Relaxed surfaces of TeGe5Zn4As6 (F-43m)

Miller indices refer to the conventional cell with roughly a = 11.4 Å. A slab's termination, or an adsorbate's site, needn't be the most stable one. Unless it was free, the lattice is the bulk crystal's, which may come from another functional.

A (111) slab (12 As, 10 Ge, 2 Te and 8 Zn atoms), relaxed in r2SCAN with the first 16 atoms held:
32
Lattice="8.0822 0 0 -4.0411 6.9994 0 0 0 25.0126" pbc="T T F"
Ge -1.967 3.531 10.423
Ge 1.967 3.531 10.423
Ge 0 6.937 10.423
Zn 0 0 10.491
As 0 2.314 11.283
Ge 4.041 2.333 11.27
As -2.037 5.842 11.283
As 2.037 5.842 11.283
Zn 0 2.289 13.729
Zn -2.058 5.855 13.729
Zn 2.058 5.855 13.729
Ge 4.041 2.333 13.811
As 2.004 1.157 14.556
As 6.078 1.157 14.556
Te 0 4.666 14.569
As 4.041 4.685 14.556
Te 0 0 6.583
Ge 0 4.666 6.837
Zn 2.042 1.179 7.6
Zn 6.04 1.179 7.6
Zn 4.041 4.641 7.6
As -1.942 3.545 7.996
As 1.942 3.545 7.996
As 0 6.909 7.996
Ge 2.181 1.259 17.041
Ge 5.901 1.259 17.041
Ge 4.041 4.481 17.041
Ge 0 0 17.21
Zn 0 4.666 17.204
As 4.041 0.022 18.067
As 2.04 3.489 18.067
As 6.042 3.489 18.067

A (110) slab (18 As, 15 Ge, 3 Te and 12 Zn atoms), relaxed in r2SCAN:
48
Lattice="8.0822 0 0 0 11.43 0 0 0 26.4591" pbc="T T F"
As 2.113 8.293 7.059
As 5.969 8.293 7.059
Zn 0 9.346 7.568
Ge 4.041 9.515 7.696
Te 0 0.307 8.565
Ge 0 5.65 8.949
As 4.041 5.681 9.007
As 4.041 11.414 9.233
Ge 2.085 7.114 9.295
Ge 5.998 7.114 9.295
Zn 2.051 1.251 9.678
Zn 6.031 1.251 9.678
Zn 0 10.231 11.036
Zn 4.041 4.48 11.103
As 2.038 3.032 11.242
As 6.044 3.032 11.242
Ge 0 4.459 11.18
As 1.957 8.723 11.188
As 6.125 8.723 11.188
Ge 4.041 10.01 11.279
As 0 0.101 13.23
Ge 4.041 0.16 13.23
Ge 1.965 1.61 13.23
Ge 6.117 1.61 13.23
As 0 5.806 13.23
Te 4.041 5.923 13.23
Zn 1.9 7.345 13.23
Zn 6.182 7.345 13.23
As 2.038 3.032 15.217
As 6.044 3.032 15.217
Ge 4.041 10.01 15.18
Ge 0 4.459 15.279
As 1.957 8.723 15.271
As 6.125 8.723 15.271
Zn 4.041 4.48 15.357
Zn 0 10.231 15.423
Zn 2.051 1.251 16.781
Zn 6.031 1.251 16.781
Ge 2.085 7.114 17.165
Ge 5.998 7.114 17.165
As 4.041 11.414 17.227
Ge 0 5.65 17.51
As 4.041 5.681 17.452
Te 0 0.307 17.894
Ge 4.041 9.515 18.763
Zn 0 9.346 18.891
As 2.113 8.293 19.4
As 5.969 8.293 19.4

A (331) slab (24 As, 20 Ge, 4 Te and 16 Zn atoms), relaxed in r2SCAN with the first 32 atoms held:
64
Lattice="8.0822 0 0 4.0411 17.6148 0 0 0 23.8125" pbc="T T F"
Ge 2.074 8.844 9.774
Ge 6.008 8.844 9.774
Zn 4.041 17.58 9.752
Ge 8.082 17.59 9.844
As 4.041 7.394 10.116
Ge 8.082 7.417 10.111
As 6.045 16.22 10.095
As 10.119 16.22 10.095
Zn 2.058 3.271 11.088
Zn 6.024 3.271 11.088
Ge 4.041 12.003 11.05
Zn 8.082 12.035 11.137
As 4.041 1.877 11.416
Te 8.082 1.854 11.422
As 6.078 10.665 11.438
As 10.086 10.665 11.438
Zn 4.041 6.455 12.374
Ge 6.116 15.334 12.396
Ge 10.049 15.334 12.396
Ge 8.082 6.465 12.466
As 2.037 5.095 12.717
As 6.045 5.095 12.717
Ge 4.041 13.906 12.733
As 8.082 13.883 12.738
Ge 4.041 0.878 13.673
Zn 6.1 9.761 13.71
Zn 10.065 9.761 13.71
Zn 8.082 0.91 13.759
Te 4.041 8.344 14.044
As 8.082 8.367 14.039
As 6.045 17.155 14.06
As 10.119 17.155 14.06
As 2.136 9.289 7.326
As 5.946 9.289 7.326
As 8.082 0.938 7.371
Ge 4.041 0.804 7.454
Zn 8.082 10.401 7.53
Ge 4.041 10.732 7.485
Ge 1.992 2.206 7.872
Ge 6.09 2.206 7.872
Ge 8.082 5.87 8.065
Te 8.082 12.873 8.264
As 4.041 12.834 8.728
As 1.898 4.373 8.789
As 6.184 4.373 8.789
Zn 4.041 5.398 8.771
Zn 6.039 14.141 8.962
Zn 10.125 14.141 8.962
Ge 1.941 3.981 14.946
Ge 6.141 3.981 14.946
As 6.119 11.743 15.077
As 10.045 11.743 15.077
Ge 4.041 12.952 15.124
Zn 8.082 13.175 15.212
Ge 4.041 2.632 15.483
As 8.082 2.616 15.517
Ge 8.082 6.772 15.868
Zn 4.041 6.656 15.986
Zn 6.027 15.711 15.997
Zn 10.137 15.711 15.997
As 1.939 5.712 16.761
As 6.143 5.712 16.761
As 4.041 14.637 16.818
Te 8.082 14.837 17.238

A (100) slab (12 As, 10 Ge, 2 Te and 8 Zn atoms), relaxed in r2SCAN with the first 16 atoms held:
32
Lattice="8.0822 0 0 0 8.0822 0 0 0 24.258" pbc="T T F"
As 2.004 2.037 10.011
As 6.078 2.037 10.011
As 2.004 6.045 10.011
As 6.078 6.045 10.011
Ge 2.074 0 11.402
Ge 6.008 0 11.402
Zn 1.983 4.041 11.413
Zn 6.1 4.041 11.413
As 0 4.041 12.845
Ge 0 0 12.869
As 4.041 0 12.892
Te 4.041 4.041 12.869
Zn 4.041 1.983 14.324
Ge 0 2.074 14.335
Ge 0 6.008 14.335
Zn 4.041 6.1 14.324
Te 7.101 0 6.816
As 4.448 0 7.054
As 0.833 4.041 7.293
Ge 3.116 4.041 7.762
Zn 8.073 1.944 8.463
Zn 8.073 6.139 8.463
Ge 4.061 1.892 8.654
Ge 4.061 6.191 8.654
As 1.968 2.24 15.789
As 6.118 2.253 15.791
As 1.968 5.842 15.789
As 6.118 5.829 15.791
Zn 6.324 0 16.336
Zn 1.743 0 16.365
Ge 1.344 4.041 17.462
Ge 6.757 4.041 17.473
